Relaxed structures: R-3m Bi2Te2Se(0001) on P63/mmc MoSe2(0001)

4 cells of Bi2Te2Se(0001) on 7 of MoSe2(0001), with [11-20] along [5-4-10]; the film is strained by +1.7% and +1.7% in the plane and −0.8% along its normal. The learned potential PET-MAD placed the film on the substrate, for up to three pairs of terminations. DFT then relaxed up to 6 Å on each side of the interface, with the rest of the substrate held and the rest of the film rigid, and the same atoms of each slab alone.

The interface (24 Bi, 28 Mo, 68 Se and 24 Te atoms), relaxed in r2SCAN+rVV10:
144
Lattice="-1.655 8.5995 0 -6.6199 -5.733 0 0 0 67.2" pbc="T T F"
Se -6.615 -1.911 6.587
Se -3.305 -1.911 6.587
Se -4.96 0.955 6.587
Se -1.65 0.955 6.587
Se -6.615 3.822 6.587
Se -3.305 3.822 6.587
Se -1.65 6.688 6.587
Mo -6.617 -3.823 8.242
Mo -4.962 -0.956 8.242
Mo -1.652 -0.956 8.242
Mo -6.617 1.91 8.242
Mo -3.307 1.91 8.242
Mo -4.962 4.777 8.242
Mo -1.652 4.777 8.242
Se -6.617 -1.912 9.89
Se -3.307 -1.912 9.89
Se -4.962 0.954 9.89
Se -1.653 0.954 9.89
Se -6.617 3.821 9.89
Se -3.308 3.821 9.89
Se -1.653 6.687 9.89
Se -6.62 -3.822 13.175
Se -4.965 -0.955 13.175
Se -1.655 -0.956 13.175
Se -6.62 1.911 13.175
Se -3.31 1.911 13.175
Se -4.965 4.777 13.175
Se -1.655 4.777 13.175
Mo -6.62 -1.911 14.835
Mo -3.31 -1.911 14.835
Mo -4.965 0.956 14.835
Mo -1.655 0.955 14.835
Mo -6.62 3.822 14.835
Mo -3.31 3.822 14.835
Mo -1.655 6.689 14.835
Se -6.62 -3.822 16.494
Se -4.965 -0.955 16.494
Se -1.655 -0.956 16.494
Se -6.62 1.911 16.494
Se -3.31 1.911 16.494
Se -4.965 4.777 16.494
Se -1.655 4.777 16.494
Se -6.62 -1.911 19.738
Se -3.31 -1.911 19.738
Se -4.965 0.956 19.738
Se -1.655 0.955 19.738
Se -6.62 3.822 19.738
Se -3.31 3.822 19.738
Se -1.655 6.689 19.738
Mo -6.62 -3.822 21.398
Mo -4.965 -0.955 21.398
Mo -1.655 -0.956 21.398
Mo -6.62 1.911 21.398
Mo -3.31 1.911 21.398
Mo -4.965 4.777 21.398
Mo -1.655 4.777 21.398
Se -6.62 -1.911 23.057
Se -3.31 -1.911 23.057
Se -4.965 0.956 23.057
Se -1.655 0.955 23.057
Se -6.62 3.822 23.057
Se -3.31 3.822 23.057
Se -1.655 6.689 23.057
Se -6.629 -3.816 26.304
Se -4.97 -0.946 26.293
Se -1.667 -0.942 26.303
Se -6.633 1.924 26.294
Se -3.313 1.925 26.301
Se -4.974 4.788 26.305
Se -1.665 4.784 26.297
Mo -4.975 0.968 27.946
Mo -6.625 -1.902 27.952
Mo -3.318 -1.9 27.959
Mo -1.664 0.965 27.966
Mo -6.63 3.83 27.961
Mo -3.319 3.832 27.961
Mo -1.666 6.695 27.952
Se -6.625 -3.809 29.622
Se -4.973 -0.933 29.599
Se -1.663 -0.948 29.622
Se -6.636 1.912 29.601
Se -3.327 1.923 29.618
Se -4.975 4.79 29.622
Se -1.653 4.783 29.607
Te -1.839 1.106 33.122
Te -5.959 2.568 33.147
Te -2.691 5.42 33.14
Te -5.154 -1.782 33.152
Bi -4.318 0.637 34.854
Bi -1.02 3.502 34.854
Bi -5.149 4.939 34.888
Bi -1.839 7.81 34.853
Se -5.991 -4.139 36.676
Se -2.659 -1.262 36.675
Se -6.804 0.154 36.666
Se -3.496 3.011 36.676
Bi -5.149 -1.744 38.488
Bi -1.839 1.122 38.488
Bi -5.976 2.555 38.488
Bi -2.666 5.422 38.488
Te -4.321 0.643 40.217
Te -1.011 3.51 40.217
Te -5.148 4.943 40.217
Te -1.838 7.81 40.217
Te -5.972 -4.13 43.336
Te -2.662 -1.264 43.336
Te -6.8 0.169 43.336
Te -3.49 3.036 43.336
Bi -5.145 -1.742 45.062
Bi -1.835 1.125 45.062
Bi -5.972 2.558 45.062
Bi -2.662 5.425 45.062
Se -4.317 0.646 46.888
Se -1.007 3.513 46.888
Se -5.145 4.946 46.888
Se -1.835 7.813 46.888
Bi -5.976 -4.133 48.716
Bi -2.666 -1.267 48.716
Bi -6.804 0.167 48.716
Bi -3.494 3.033 48.716
Te -5.148 -1.745 50.445
Te -1.838 1.121 50.445
Te -5.976 2.554 50.445
Te -2.666 5.421 50.445
Te -4.317 0.647 53.563
Te -1.007 3.514 53.563
Te -5.145 4.947 53.563
Te -1.835 7.813 53.563
Bi -5.972 -4.13 55.29
Bi -2.662 -1.264 55.29
Bi -6.8 0.169 55.29
Bi -3.49 3.036 55.29
Se -5.14 -1.739 57.09
Se -1.83 1.127 57.09
Se -5.967 2.56 57.09
Se -2.657 5.427 57.09
Bi -4.317 0.647 58.914
Bi -1.007 3.513 58.914
Bi -5.144 4.947 58.914
Bi -1.834 7.813 58.914
Te -5.968 -4.131 60.633
Te -2.658 -1.264 60.633
Te -6.795 0.169 60.633
Te -3.485 3.036 60.633

The strained slab of R-3m Bi2Te2Se(0001) alone (24 Bi, 12 Se and 24 Te atoms), relaxed in r2SCAN+rVV10:
60
Lattice="-1.655 8.5995 0 -6.6199 -5.733 0 0 0 40.96" pbc="T T F"
Te -5.153 -1.751 6.738
Te -1.844 1.115 6.741
Te -5.978 2.549 6.741
Te -2.67 5.415 6.739
Bi -4.328 0.635 8.459
Bi -1.014 3.504 8.459
Bi -5.154 4.938 8.457
Bi -1.84 7.804 8.458
Se -5.979 -4.141 10.274
Se -2.668 -1.274 10.279
Se -6.809 0.159 10.277
Se -3.498 3.027 10.277
Bi -5.156 -1.753 12.077
Bi -1.846 1.114 12.077
Bi -5.984 2.547 12.077
Bi -2.674 5.413 12.077
Te -4.328 0.635 13.806
Te -1.018 3.502 13.806
Te -5.156 4.935 13.806
Te -1.846 7.801 13.806
Te -5.98 -4.139 16.924
Te -2.67 -1.272 16.924
Te -6.807 0.161 16.924
Te -3.497 3.027 16.924
Bi -5.152 -1.75 18.651
Bi -1.842 1.116 18.651
Bi -5.98 2.55 18.651
Bi -2.67 5.416 18.651
Se -4.325 0.638 20.477
Se -1.015 3.504 20.477
Se -5.152 4.938 20.477
Se -1.842 7.804 20.477
Bi -5.984 -4.142 22.305
Bi -2.674 -1.275 22.305
Bi -6.811 0.158 22.305
Bi -3.501 3.025 22.305
Te -5.156 -1.754 24.034
Te -1.846 1.113 24.034
Te -5.983 2.546 24.034
Te -2.673 5.413 24.034
Te -4.325 0.639 27.152
Te -1.015 3.505 27.152
Te -5.152 4.939 27.152
Te -1.842 7.805 27.152
Bi -5.98 -4.139 28.879
Bi -2.67 -1.272 28.879
Bi -6.807 0.161 28.879
Bi -3.497 3.027 28.879
Se -5.147 -1.748 30.678
Se -1.837 1.119 30.678
Se -5.975 2.552 30.678
Se -2.665 5.418 30.678
Bi -4.324 0.638 32.503
Bi -1.014 3.505 32.503
Bi -5.152 4.938 32.503
Bi -1.842 7.805 32.503
Te -5.975 -4.139 34.222
Te -2.665 -1.272 34.222
Te -6.803 0.161 34.222
Te -3.493 3.027 34.222
